Relaxed structures from a DFT study of Al(N(CH3)2)2(Me-amd) adsorbed on Al-terminated θ-CuAl2(001)

They can include metastable forms and reference structures, such as a clean host or a free molecule. Learned potentials proposed many of the starting structures, and made any amorphous part.

A slab (Al81C8Cu30H21N4), relaxed in rev-vdW-DF2 with the first 60 atoms held:
144
Lattice="13.5152 0 0 0 13.5152 0 0 0 27.5" pbc="T T F"
Al 2.275 0.068 6
Al 5.474 0.428 6
Al 13.447 2.275 6
Al 3.131 2.635 6
Al 7.681 2.771 6
Al 10.88 3.131 6
Al 5.338 4.978 6
Al 8.537 5.338 6
Al 13.087 5.474 6
Al 2.771 5.834 6
Al 10.744 7.681 6
Al 0.428 8.041 6
Al 4.978 8.177 6
Al 8.177 8.537 6
Al 2.635 10.384 6
Al 5.834 10.744 6
Al 10.384 10.88 6
Al 0.068 11.24 6
Al 8.041 13.087 6
Al 11.24 13.447 6
Cu 0 0 7.218
Cu 9.461 1.352 7.218
Cu 5.406 2.703 7.218
Cu 1.352 4.055 7.218
Cu 10.812 5.406 7.218
Cu 6.758 6.758 7.218
Cu 2.703 8.109 7.218
Cu 12.164 9.461 7.218
Cu 8.109 10.812 7.218
Cu 4.055 12.164 7.218
Al 3.987 0.924 8.435
Al 7.186 1.284 8.435
Al 11.736 1.419 8.435
Al 1.419 1.779 8.435
Al 9.393 3.627 8.435
Al 12.591 3.987 8.435
Al 3.627 4.122 8.435
Al 6.826 4.482 8.435
Al 1.284 6.33 8.435
Al 4.482 6.69 8.435
Al 9.033 6.826 8.435
Al 12.232 7.186 8.435
Al 6.69 9.033 8.435
Al 9.889 9.393 8.435
Al 0.924 9.529 8.435
Al 4.122 9.889 8.435
Al 12.096 11.736 8.435
Al 1.779 12.096 8.435
Al 6.33 12.232 8.435
Al 9.529 12.591 8.435
Cu 0 0 9.653
Cu 9.461 1.352 9.653
Cu 5.406 2.703 9.653
Cu 1.352 4.055 9.653
Cu 10.812 5.406 9.653
Cu 6.758 6.758 9.653
Cu 2.703 8.109 9.653
Cu 12.164 9.461 9.653
Cu 8.109 10.812 9.653
Cu 4.055 12.164 9.653
Al 3.118 2.589 10.736
Al 2.277 0.062 10.823
Al 5.493 0.417 10.81
Al 13.411 2.289 10.795
Al 7.7 2.771 10.797
Al 10.889 3.129 10.8
Al 5.244 4.989 10.828
Al 8.534 5.317 10.777
Al 13.122 5.535 10.755
Al 10.702 7.677 10.814
Al 4.958 8.204 10.829
Al 8.169 8.522 10.793
Al 5.826 10.721 10.787
Al 10.387 10.895 10.809
Al 0.115 11.207 10.756
Al 8.028 13.094 10.814
Al 11.234 13.434 10.814
Al 2.717 5.873 10.937
Al 0.465 8.079 10.873
Al 2.668 10.348 10.874
Cu 13.501 0.013 12.111
Cu 9.468 1.337 12.123
Cu 5.43 2.721 12.113
Cu 1.333 4.026 12.074
Cu 10.801 5.422 12.095
Cu 6.693 6.722 12.13
Cu 12.074 9.416 12.109
Cu 8.113 10.832 12.094
Cu 4.035 12.164 12.137
Cu 2.646 8.198 12.399
Al 1.681 11.913 12.95
Al 1.472 1.744 13.042
Al 7.024 4.424 12.963
Al 12.417 7.07 12.964
Al 6.669 9.044 13.011
Al 12.067 11.734 13.048
Al 3.98 0.949 13.085
Al 7.178 1.221 13.078
Al 11.762 1.514 13.074
Al 9.487 3.601 13.142
Al 3.541 3.882 13.105
Al 12.585 4.024 13.078
Al 4.436 6.603 13.084
Al 8.994 6.819 13.089
Al 9.791 9.312 13.075
Al 6.331 12.247 13.087
Al 9.583 12.567 13.085
Al 4.268 10.018 13.315
Al 1.353 6.142 13.363
Al 0.575 9.54 13.369
N 3.855 5.248 14.471
Al 2.504 8.589 14.954
H 5.788 4.558 15.069
C 2.52 5.769 15.061
H 1.693 3.767 15.31
N 0.711 9.285 15.393
N 3.913 9.871 15.353
H 2.943 11.768 15.431
C 4.864 4.964 15.52
H 0.042 7.268 15.63
H 0.961 11.394 15.623
H 5.241 8.226 15.67
N 2.744 7 15.808
C 1.858 4.678 15.906
H 12.306 8.511 15.907
H 5.968 9.835 15.93
C 3.699 11.193 15.98
H 4.637 11.776 15.953
H 5.133 5.883 16.062
C 13.375 8.264 16.05
C 5.05 9.235 16.061
C 0.47 10.55 16.121
H 12.901 10.767 16.148
H 4.499 4.212 16.236
H 0.87 5.017 16.256
H 2.437 4.39 16.801
H 3.386 11.09 17.034
H 0.067 8.231 17.135
H 4.835 9.156 17.141
H 0.832 10.481 17.163
C 2.83 6.961 17.265
H 3.699 6.396 17.653
H 1.926 6.532 17.739
H 2.924 7.99 17.65

A slab (Al81C8Cu30H21N4), relaxed in rev-vdW-DF2 with the first 60 atoms held:
144
Lattice="13.5152 0 0 0 13.5152 0 0 0 27.5" pbc="T T F"
Al 2.275 0.068 6
Al 5.474 0.428 6
Al 13.447 2.275 6
Al 3.131 2.635 6
Al 7.681 2.771 6
Al 10.88 3.131 6
Al 5.338 4.978 6
Al 8.537 5.338 6
Al 13.087 5.474 6
Al 2.771 5.834 6
Al 10.744 7.681 6
Al 0.428 8.041 6
Al 4.978 8.177 6
Al 8.177 8.537 6
Al 2.635 10.384 6
Al 5.834 10.744 6
Al 10.384 10.88 6
Al 0.068 11.24 6
Al 8.041 13.087 6
Al 11.24 13.447 6
Cu 0 0 7.218
Cu 9.461 1.352 7.218
Cu 5.406 2.703 7.218
Cu 1.352 4.055 7.218
Cu 10.812 5.406 7.218
Cu 6.758 6.758 7.218
Cu 2.703 8.109 7.218
Cu 12.164 9.461 7.218
Cu 8.109 10.812 7.218
Cu 4.055 12.164 7.218
Al 3.987 0.924 8.435
Al 7.186 1.284 8.435
Al 11.736 1.419 8.435
Al 1.419 1.779 8.435
Al 9.393 3.627 8.435
Al 12.591 3.987 8.435
Al 3.627 4.122 8.435
Al 6.826 4.482 8.435
Al 1.284 6.33 8.435
Al 4.482 6.69 8.435
Al 9.033 6.826 8.435
Al 12.232 7.186 8.435
Al 6.69 9.033 8.435
Al 9.889 9.393 8.435
Al 0.924 9.529 8.435
Al 4.122 9.889 8.435
Al 12.096 11.736 8.435
Al 1.779 12.096 8.435
Al 6.33 12.232 8.435
Al 9.529 12.591 8.435
Cu 0 0 9.653
Cu 9.461 1.352 9.653
Cu 5.406 2.703 9.653
Cu 1.352 4.055 9.653
Cu 10.812 5.406 9.653
Cu 6.758 6.758 9.653
Cu 2.703 8.109 9.653
Cu 12.164 9.461 9.653
Cu 8.109 10.812 9.653
Cu 4.055 12.164 9.653
Al 2.272 0.059 10.846
Al 5.485 0.418 10.811
Al 13.432 2.299 10.789
Al 3.118 2.614 10.802
Al 7.696 2.798 10.802
Al 10.92 3.143 10.792
Al 5.301 4.983 10.792
Al 8.544 5.333 10.814
Al 2.748 5.834 10.813
Al 10.762 7.674 10.811
Al 4.983 8.219 10.796
Al 8.207 8.53 10.802
Al 2.604 10.379 10.789
Al 5.82 10.744 10.814
Al 10.408 10.932 10.785
Al 0.089 11.22 10.786
Al 8.033 13.099 10.819
Al 11.256 13.464 10.844
Al 13.093 5.498 10.86
Al 0.418 8.014 10.915
Cu 9.488 1.356 12.127
Cu 5.421 2.701 12.113
Cu 6.761 6.774 12.118
Cu 2.699 8.112 12.106
Cu 12.172 9.465 12.1
Cu 8.101 10.834 12.121
Cu 4.021 12.167 12.131
Cu 0.015 13.51 12.13
Cu 1.322 4.091 12.16
Cu 10.856 5.423 12.167
Al 11.831 1.65 13.001
Al 1.47 1.777 13.045
Al 9.353 3.644 13.042
Al 4.474 6.608 12.992
Al 9.861 9.365 12.999
Al 1.686 11.83 13.034
Al 3.95 0.951 13.085
Al 7.194 1.241 13.071
Al 3.639 4.124 13.076
Al 6.87 4.481 13.069
Al 9.041 6.877 13.07
Al 6.602 9.074 13.061
Al 4.099 9.897 13.1
Al 12.116 11.723 13.102
Al 6.316 12.281 13.085
Al 9.627 12.567 13.069
Al 1.378 6.343 13.23
Al 12.149 7.269 13.239
Al 12.658 4.185 13.386
Al 0.846 9.308 13.374
C 0.488 8.222 15.142
N 1.282 6.883 15.192
N 12.561 7.635 15.199
N 12.727 4.381 15.413
H 3.256 7.691 15.359
H 11.481 9.471 15.384
H 1.173 3.557 15.614
H 10.656 4.867 15.625
H 13.367 2.359 15.69
H 11.022 3.122 15.701
H 3.08 5.984 15.826
H 10.588 8.003 15.845
C 2.593 6.969 15.869
C 11.573 8.491 15.887
C 0.152 3.38 15.989
C 11.38 4.125 15.996
Al 13.293 6.099 16.075
C 0.79 9.109 16.347
H 1.832 9.456 16.299
H 0.167 10.014 16.307
H 2.497 7.271 16.922
H 11.837 8.666 16.941
H 0.15 3.437 17.091
H 11.421 4.172 17.098
H 0.628 8.611 17.321
N 13.296 6.091 17.885
H 1.756 5.353 18.074
H 11.27 6.674 18.088
C 0.905 5.668 18.697
C 12.145 6.419 18.705
H 0.642 4.809 19.35
H 11.85 5.571 19.358
H 1.268 6.477 19.367
H 12.341 7.284 19.375

A slab (Al81C8Cu30H21N4), relaxed in rev-vdW-DF2 with the first 60 atoms held:
144
Lattice="13.5152 0 0 0 13.5152 0 0 0 27.5" pbc="T T F"
Al 2.275 0.068 6
Al 5.474 0.428 6
Al 13.447 2.275 6
Al 3.131 2.635 6
Al 7.681 2.771 6
Al 10.88 3.131 6
Al 5.338 4.978 6
Al 8.537 5.338 6
Al 13.087 5.474 6
Al 2.771 5.834 6
Al 10.744 7.681 6
Al 0.428 8.041 6
Al 4.978 8.177 6
Al 8.177 8.537 6
Al 2.635 10.384 6
Al 5.834 10.744 6
Al 10.384 10.88 6
Al 0.068 11.24 6
Al 8.041 13.087 6
Al 11.24 13.447 6
Cu 0 0 7.218
Cu 9.461 1.352 7.218
Cu 5.406 2.703 7.218
Cu 1.352 4.055 7.218
Cu 10.812 5.406 7.218
Cu 6.758 6.758 7.218
Cu 2.703 8.109 7.218
Cu 12.164 9.461 7.218
Cu 8.109 10.812 7.218
Cu 4.055 12.164 7.218
Al 3.987 0.924 8.435
Al 7.186 1.284 8.435
Al 11.736 1.419 8.435
Al 1.419 1.779 8.435
Al 9.393 3.627 8.435
Al 12.591 3.987 8.435
Al 3.627 4.122 8.435
Al 6.826 4.482 8.435
Al 1.284 6.33 8.435
Al 4.482 6.69 8.435
Al 9.033 6.826 8.435
Al 12.232 7.186 8.435
Al 6.69 9.033 8.435
Al 9.889 9.393 8.435
Al 0.924 9.529 8.435
Al 4.122 9.889 8.435
Al 12.096 11.736 8.435
Al 1.779 12.096 8.435
Al 6.33 12.232 8.435
Al 9.529 12.591 8.435
Cu 0 0 9.653
Cu 9.461 1.352 9.653
Cu 5.406 2.703 9.653
Cu 1.352 4.055 9.653
Cu 10.812 5.406 9.653
Cu 6.758 6.758 9.653
Cu 2.703 8.109 9.653
Cu 12.164 9.461 9.653
Cu 8.109 10.812 9.653
Cu 4.055 12.164 9.653
Al 3.116 2.605 10.748
Al 2.272 0.073 10.812
Al 5.507 0.416 10.799
Al 13.412 2.309 10.761
Al 7.699 2.785 10.812
Al 10.893 3.143 10.771
Al 5.293 4.978 10.841
Al 8.551 5.323 10.819
Al 10.746 7.667 10.836
Al 0.423 7.981 10.771
Al 4.989 8.174 10.817
Al 8.199 8.514 10.808
Al 2.613 10.393 10.807
Al 5.832 10.715 10.811
Al 10.39 10.9 10.81
Al 0.078 11.241 10.802
Al 8.037 13.09 10.812
Al 11.238 13.446 10.844
Al 13.095 5.449 10.851
Al 2.78 5.832 10.869
Cu 13.488 0.013 12.125
Cu 9.49 1.348 12.125
Cu 5.412 2.707 12.131
Cu 1.36 4.102 12.116
Cu 6.737 6.723 12.144
Cu 2.719 8.123 12.086
Cu 12.148 9.461 12.11
Cu 8.106 10.803 12.119
Cu 4.048 12.153 12.127
Cu 10.891 5.386 12.182
Al 3.938 0.903 13.042
Al 11.821 1.721 12.972
Al 1.419 1.761 13.015
Al 6.975 4.425 13.042
Al 4.428 6.56 13.048
Al 12.415 7.173 13.022
Al 0.919 9.563 13.023
Al 7.208 1.244 13.087
Al 9.465 3.607 13.132
Al 9.05 6.836 13.096
Al 6.676 9.015 13.097
Al 9.861 9.33 13.079
Al 4.198 9.861 13.061
Al 12.054 11.738 13.092
Al 1.742 12.047 13.093
Al 6.348 12.281 13.078
Al 9.568 12.567 13.09
Al 3.465 3.703 13.231
Al 1.396 6.398 13.245
Al 12.824 4.181 13.472
C 3.685 5.865 14.935
N 3.46 4.331 15.073
N 2.236 6.343 15.094
H 2.608 8.443 15.245
H 5.482 3.707 15.436
N 13.365 4.231 15.469
H 0.201 2.124 15.648
H 12.701 6.239 15.804
C 2.066 7.642 15.776
H 0.997 7.907 15.772
H 4.223 2.533 15.86
C 4.474 3.604 15.877
Al 1.719 4.699 15.911
H 5.615 5.997 15.905
H 4.701 7.501 15.922
H 12.034 2.62 15.952
H 11.443 4.998 16.019
C 4.603 6.41 16.024
C 13.089 2.909 16.102
C 12.511 5.225 16.187
H 2.417 7.615 16.818
H 4.498 3.946 16.92
H 4.247 6.182 17.046
H 13.297 2.955 17.184
H 12.704 5.196 17.273
H 2.481 2.473 17.572
N 1.9 4.507 17.709
H 1.214 6.437 18.247
C 2.252 3.242 18.326
C 1.535 5.492 18.708
H 1.427 2.843 18.956
H 3.14 3.332 18.987
H 0.7 5.142 19.355
H 2.382 5.725 19.387

A slab (Al81C8Cu30H21N4), relaxed in rev-vdW-DF2 with the first 60 atoms held:
144
Lattice="13.5152 0 0 0 13.5152 0 0 0 27.5" pbc="T T F"
Al 2.275 0.068 6
Al 5.474 0.428 6
Al 13.447 2.275 6
Al 3.131 2.635 6
Al 7.681 2.771 6
Al 10.88 3.131 6
Al 5.338 4.978 6
Al 8.537 5.338 6
Al 13.087 5.474 6
Al 2.771 5.834 6
Al 10.744 7.681 6
Al 0.428 8.041 6
Al 4.978 8.177 6
Al 8.177 8.537 6
Al 2.635 10.384 6
Al 5.834 10.744 6
Al 10.384 10.88 6
Al 0.068 11.24 6
Al 8.041 13.087 6
Al 11.24 13.447 6
Cu 0 0 7.218
Cu 9.461 1.352 7.218
Cu 5.406 2.703 7.218
Cu 1.352 4.055 7.218
Cu 10.812 5.406 7.218
Cu 6.758 6.758 7.218
Cu 2.703 8.109 7.218
Cu 12.164 9.461 7.218
Cu 8.109 10.812 7.218
Cu 4.055 12.164 7.218
Al 3.987 0.924 8.435
Al 7.186 1.284 8.435
Al 11.736 1.419 8.435
Al 1.419 1.779 8.435
Al 9.393 3.627 8.435
Al 12.591 3.987 8.435
Al 3.627 4.122 8.435
Al 6.826 4.482 8.435
Al 1.284 6.33 8.435
Al 4.482 6.69 8.435
Al 9.033 6.826 8.435
Al 12.232 7.186 8.435
Al 6.69 9.033 8.435
Al 9.889 9.393 8.435
Al 0.924 9.529 8.435
Al 4.122 9.889 8.435
Al 12.096 11.736 8.435
Al 1.779 12.096 8.435
Al 6.33 12.232 8.435
Al 9.529 12.591 8.435
Cu 0 0 9.653
Cu 9.461 1.352 9.653
Cu 5.406 2.703 9.653
Cu 1.352 4.055 9.653
Cu 10.812 5.406 9.653
Cu 6.758 6.758 9.653
Cu 2.703 8.109 9.653
Cu 12.164 9.461 9.653
Cu 8.109 10.812 9.653
Cu 4.055 12.164 9.653
Al 5.5 0.41 10.797
Al 13.434 2.264 10.808
Al 3.121 2.591 10.794
Al 7.688 2.783 10.811
Al 10.902 3.121 10.801
Al 5.333 4.976 10.812
Al 8.529 5.319 10.811
Al 13.103 5.497 10.787
Al 2.809 5.816 10.786
Al 10.72 7.702 10.805
Al 0.431 8.052 10.813
Al 4.989 8.19 10.809
Al 8.191 8.534 10.807
Al 2.574 10.389 10.796
Al 5.831 10.728 10.798
Al 10.41 10.893 10.804
Al 8.043 13.085 10.833
Al 11.241 13.409 10.781
Al 2.263 0.044 10.853
Al 0.037 11.236 10.862
Cu 9.456 1.341 12.115
Cu 5.412 2.7 12.115
Cu 1.354 4.022 12.103
Cu 10.803 5.393 12.116
Cu 6.764 6.754 12.122
Cu 2.706 8.106 12.121
Cu 8.117 10.827 12.117
Cu 4.025 12.15 12.122
Cu 0.001 13.475 12.138
Cu 12.202 9.488 12.201
Al 11.745 1.452 13.032
Al 1.264 6.278 13.023
Al 12.287 7.124 12.996
Al 4.215 9.862 13.023
Al 1.709 11.812 13.05
Al 9.718 12.538 13.01
Al 3.947 0.94 13.053
Al 7.168 1.228 13.084
Al 1.461 1.751 13.082
Al 9.357 3.618 13.084
Al 12.584 3.936 13.078
Al 3.631 4.141 13.079
Al 6.876 4.464 13.084
Al 4.479 6.622 13.067
Al 9.052 6.879 13.077
Al 6.698 9.037 13.103
Al 9.872 9.368 13.069
Al 6.322 12.264 13.077
Al 0.867 9.154 13.4
Al 12.227 11.727 13.382
H 3.72 12.478 15.224
H 0.005 0.159 15.425
N 0.932 9.032 15.424
N 12.571 11.761 15.397
H 3.063 9.207 15.488
H 11.75 0.2 15.67
H 2.446 7.544 15.658
H 12.423 8.42 15.7
H 11.267 10.103 15.734
Al 0.8 10.953 15.702
H 0.11 7.131 15.907
C 2.257 8.598 15.929
H 10.506 11.698 15.905
C 12.675 13.154 15.901
C 13.424 8.199 16.094
C 11.43 11.126 16.101
C 3.527 12.505 16.306
H 3.517 0.051 16.615
N 2.269 11.842 16.568
H 4.375 12.004 16.806
H 2.299 8.697 17.029
H 12.816 13.157 16.997
H 13.434 8.374 17.183
H 11.603 11.102 17.188
N 0.687 10.902 17.773
C 1.829 11.577 17.808
H 12.648 9.873 18.713
C 0.002 10.487 18.979
C 2.574 11.999 19.036
H 2.821 13.069 18.978
H 3.529 11.455 19.1
H 0.641 9.875 19.641
H 13.141 11.343 19.57
H 2.003 11.812 19.952
